Relaxed crystal structures

Ca2Ge3F15 (P1), relaxed in r2SCAN+rVV10:
{"group": "P1", "cell": {"a": 9.119, "b": 8.731, "c": 7.574, "alpha": 67.46, "beta": 107.97, "gamma": 99.71}, "sites": [["Ge", "1a", 0.03, 0.99, 0.045], ["Ca", "1a", 0.2393, 0.6091, 0.8441], ["Ca", "1a", 0.4367, 0.1926, 0.6483], ["Ca", "1a", 0.6406, 0.7999, 0.4477], ["Ca", "1a", 0.8357, 0.4017, 0.2441], ["Ge", "1a", 0.0364, -0.0065, 0.5258], ["Ge", "1a", 0.2394, 0.596, 0.3528], ["Ge", "1a", 0.4264, 0.1984, 0.1437], ["Ge", "1a", 0.6315, 0.7972, 0.949], ["Ge", "1a", 0.8389, 0.3941, 0.7507], ["F", "1a", 0.1867, 0.8561, 0.595], ["F", "1a", 0.887, 0.135, 0.4475], ["F", "1a", 0.1781, 0.1444, 0.5937], ["F", "1a", 0.8927, 0.8474, 0.4478], ["F", "1a", 1.0126, 0.9011, 0.7698], ["F", "1a", 0.0611, 0.0823, 0.2715], ["F", "1a", 0.3835, 0.45, 0.4256], ["F", "1a", 0.0946, 0.7416, 0.2819], ["F", "1a", 0.3874, 0.7401, 0.4278], ["F", "1a", 0.0907, 0.4532, 0.2756], ["F", "1a", 0.2138, 0.5095, 0.5993], ["F", "1a", 0.2637, 0.6841, 0.1057], ["F", "1a", 0.5608, 0.044, 0.2122], ["F", "1a", 0.29, 0.3507, 0.0707], ["F", "1a", 0.5821, 0.3346, 0.2214], ["F", "1a", 0.2675, 0.0578, 0.0661], ["F", "1a", 0.4013, 0.1116, 0.389], ["F", "1a", 0.4511, 0.2786, 0.8977], ["F", "1a", 0.7882, 0.664, 1.0288], ["F", "1a", 0.4708, 0.9276, 0.8646], ["F", "1a", 0.7593, 0.9546, 1.0209], ["F", "1a", 0.497, 0.6417, 0.8769], ["F", "1a", 0.6033, 0.7064, 0.1947], ["F", "1a", 0.66, 0.8851, 0.7029], ["F", "1a", 0.9844, 0.2449, 0.8329], ["F", "1a", 0.6958, 0.5429, 0.67], ["F", "1a", 0.9866, 0.5378, 0.8267], ["F", "1a", 0.6915, 0.251, 0.6721], ["F", "1a", 0.8065, 0.3118, 0.9927], ["F", "1a", 0.8703, 0.4759, 0.5078]]}

Ca2Ge3Cl2F12 (P1), relaxed in r2SCAN+rVV10:
{"group": "P1", "cell": {"a": 5.162, "b": 5.594, "c": 11.251, "alpha": 88.61, "beta": 71.78, "gamma": 88.82}, "sites": [["Ge", "1a", 0, 0, 0], ["Ge", "1a", 0.4177, 0.4629, 0.3428], ["Ge", "1a", 0.097, 0.3015, 0.6858], ["Ca", "1a", 0.48, 0.5045, 0.0456], ["Ca", "1a", 0.9226, -0.0421, 0.3597], ["Cl", "1a", 0.9664, -0.0305, 0.5965], ["Cl", "1a", 0.6579, 0.4342, 0.7768], ["F", "1a", 0.3118, 0.8427, 0.9848], ["F", "1a", 0.6825, 0.1468, 0.0167], ["F", "1a", 0.1469, 0.2783, 0.0199], ["F", "1a", 0.8579, 0.7225, 0.9768], ["F", "1a", 0.8919, 0.9459, 0.1674], ["F", "1a", 0.1029, 0.0599, 0.8319], ["F", "1a", 0.6992, 0.4538, 0.2033], ["F", "1a", 0.1106, 0.4863, 0.4679], ["F", "1a", 0.5741, 0.6942, 0.4033], ["F", "1a", 0.256, 0.2374, 0.2743], ["F", "1a", 0.5684, 0.2332, 0.4149], ["F", "1a", 0.2705, 0.688, 0.2564]]}

CaGe(BF4)Cl3 (R-3), relaxed in r2SCAN+rVV10:
{"group": "R-3", "cell": {"a": 6.07, "c": 38.827}, "sites": [["Ca", "6c", 0, 0, 0.3972], ["Ge", "6c", 0, 0, 0.1433], ["B", "6c", 0, 0, 0.6988], ["F", "6c", 0, 0, 0.6625], ["F", "18f", 0.4822, 0.3909, 0.0436], ["Cl", "18f", 0.3251, 1.001, 0.1114]]}

CaAlGeCl7 (P3), relaxed in r2SCAN+rVV10:
{"group": "P3", "cell": {"a": 6.294, "c": 9.026}, "sites": [["Ca", "1a", 0, 0, 0], ["Al", "1b", "1/3", "2/3", 0.2757], ["Cl", "1b", "1/3", "2/3", 0.5086], ["Ge", "1c", "2/3", "1/3", 0.6968], ["Cl", "3d", 0.0057, 0.6573, 0.1933], ["Cl", "3d", 0.9913, 0.3528, 0.8355]]}

Ca3Ge2Cl12 (C2/m), relaxed in r2SCAN+rVV10:
{"group": "C2/m", "cell": {"a": 7.133, "b": 11.996, "c": 11.634, "beta": 94.07}, "sites": [["Ca", "2a", 0, 0, 0], ["Ca", "4g", 0, 0.3327, 0], ["Ge", "4i", 0.1607, 0, 0.4733], ["Cl", "4i", 0.3431, 0, 0.6266], ["Cl", "4i", 0.3455, 0, 0.12], ["Cl", "8j", 0.1554, 0.1668, 0.8776], ["Cl", "8j", 0.2078, 0.1466, 0.3761]]}

Ca7Ge4Cl28 (P-1), relaxed in r2SCAN+rVV10:
{"group": "P-1", "cell": {"a": 10.654, "b": 10.699, "c": 11.636, "alpha": 91.6, "beta": 89.76, "gamma": 120.04}, "sites": [["Ca", "1a", 0, 0, 0], ["Ca", "2i", 0.4274, 0.1418, 0.0038], ["Ca", "2i", 0.8579, 0.2863, -0.0023], ["Ca", "2i", 0.2863, 0.4275, -0.0093], ["Ge", "2i", 0.0313, 0.1213, 0.4739], ["Ge", "2i", 0.6528, 0.3216, 0.5614], ["Cl", "2i", 0.3366, 0.6678, 0.1158], ["Cl", "2i", 0.7629, 0.8187, 0.1247], ["Cl", "2i", 0.1907, 0.9556, 0.1253], ["Cl", "2i", 0.6227, 0.0987, 0.1222], ["Cl", "2i", 0.0529, 0.2465, 0.1165], ["Cl", "2i", 0.4716, 0.3838, 0.1244], ["Cl", "2i", 0.9074, 0.5254, 0.1267], ["Cl", "2i", 0.0693, 0.2552, 0.6236], ["Cl", "2i", 0.1449, 0.889, 0.6206], ["Cl", "2i", 0.7766, 0.7889, 0.6261], ["Cl", "2i", 0.6055, 0.1178, 0.6219], ["Cl", "2i", 0.4975, 0.3744, 0.6234], ["Cl", "2i", 0.8641, 0.4801, 0.6168], ["Cl", "2i", 0.6441, 0.3135, 0.3792]]}

Ca7Ge4Cl28 (P-1), relaxed in r2SCAN+rVV10:
{"group": "P-1", "cell": {"a": 10.647, "b": 10.685, "c": 23.413, "alpha": 91.95, "beta": 89.86, "gamma": 120.01}, "sites": [["Ca", "2i", 0.0055, 0.0115, 0.1254], ["Ca", "2i", 0.4336, 0.1533, 0.1256], ["Ca", "2i", 0.5779, 0.8692, 0.1235], ["Ca", "2i", 0.8627, 0.2977, 0.1242], ["Ca", "2i", 0.1472, 0.7253, 0.1239], ["Ca", "2i", 0.2914, 0.4388, 0.1212], ["Ca", "2i", 0.7193, 0.5831, 0.1265], ["Ge", "2i", 0.0438, 0.1381, 0.3616], ["Ge", "2i", 0.9747, 0.8953, 0.3899], ["Ge", "2i", 0.6613, 0.3348, 0.4066], ["Ge", "2i", 0.3501, 0.6942, 0.3403], ["Cl", "2i", 0.3409, 0.6811, 0.1821], ["Cl", "2i", 0.7691, 0.8281, 0.1864], ["Cl", "2i", 0.1978, 0.9673, 0.1861], ["Cl", "2i", 0.6284, 0.1119, 0.1859], ["Cl", "2i", 0.0585, 0.2588, 0.1836], ["Cl", "2i", 0.481, 0.397, 0.1859], ["Cl", "2i", 0.9133, 0.5404, 0.1865], ["Cl", "2i", 0.6683, 0.34, 0.0645], ["Cl", "2i", 0.2407, 0.1922, 0.0632], ["Cl", "2i", 0.8139, 0.0544, 0.0634], ["Cl", "2i", 0.3838, 0.9116, 0.0634], ["Cl", "2i", 0.9527, 0.767, 0.0643], ["Cl", "2i", 0.5307, 0.6258, 0.0629], ["Cl", "2i", 0.0962, 0.4822, 0.0622], ["Cl", "2i", 0.0905, 0.2818, 0.4337], ["Cl", "2i", 0.1439, 0.8998, 0.44], ["Cl", "2i", 0.7799, 0.8104, 0.4374], ["Cl", "2i", 0.6138, 0.1285, 0.4336], ["Cl", "2i", 0.505, 0.3842, 0.4395], ["Cl", "2i", 0.8709, 0.4917, 0.4373], ["Cl", "2i", 0.6552, 0.3341, 0.3162], ["Cl", "2i", 0.938, 0.7594, 0.3157], ["Cl", "2i", 0.8662, 0.1259, 0.3146], ["Cl", "2i", 0.2324, 0.2184, 0.3103], ["Cl", "2i", 0.3922, 0.8964, 0.3106], ["Cl", "2i", 0.5082, 0.6443, 0.3101], ["Cl", "2i", 0.1396, 0.5314, 0.3131], ["Cl", "2i", 0.3613, 0.7062, 0.4308]]}

Ca7Ge4Cl28 (P-1), relaxed in r2SCAN+rVV10:
{"group": "P-1", "cell": {"a": 10.67, "b": 10.692, "c": 12.683, "alpha": 105.62, "beta": 67.43, "gamma": 119.91}, "sites": [["Ca", "1a", 0, 0, 0], ["Ca", "2i", 0.4283, 0.1425, -0.0003], ["Ca", "2i", 0.858, 0.2858, -0.0021], ["Ca", "2i", 0.2863, 0.4287, -0.0015], ["Ge", "2i", 0.0497, 0.1211, 0.474], ["Ge", "2i", 0.6318, 0.3231, 0.5603], ["Cl", "2i", 0.2855, 0.6812, 0.122], ["Cl", "2i", 0.7158, 0.8259, 0.1216], ["Cl", "2i", 0.1423, 0.9669, 0.1221], ["Cl", "2i", 0.5715, 0.1107, 0.1222], ["Cl", "2i", -0.0002, 0.2548, 0.121], ["Cl", "2i", 0.4272, 0.3948, 0.1207], ["Cl", "2i", 0.8553, 0.5365, 0.1234], ["Cl", "2i", 0.0363, 0.2688, 0.6241], ["Cl", "2i", 0.081, 0.8825, 0.6194], ["Cl", "2i", 0.7188, 0.8081, 0.6265], ["Cl", "2i", 0.5688, 0.1269, 0.6201], ["Cl", "2i", 0.4478, 0.3766, 0.625], ["Cl", "2i", 0.8195, 0.4907, 0.6136], ["Cl", "2i", 0.6929, 0.2981, 0.3787]]}
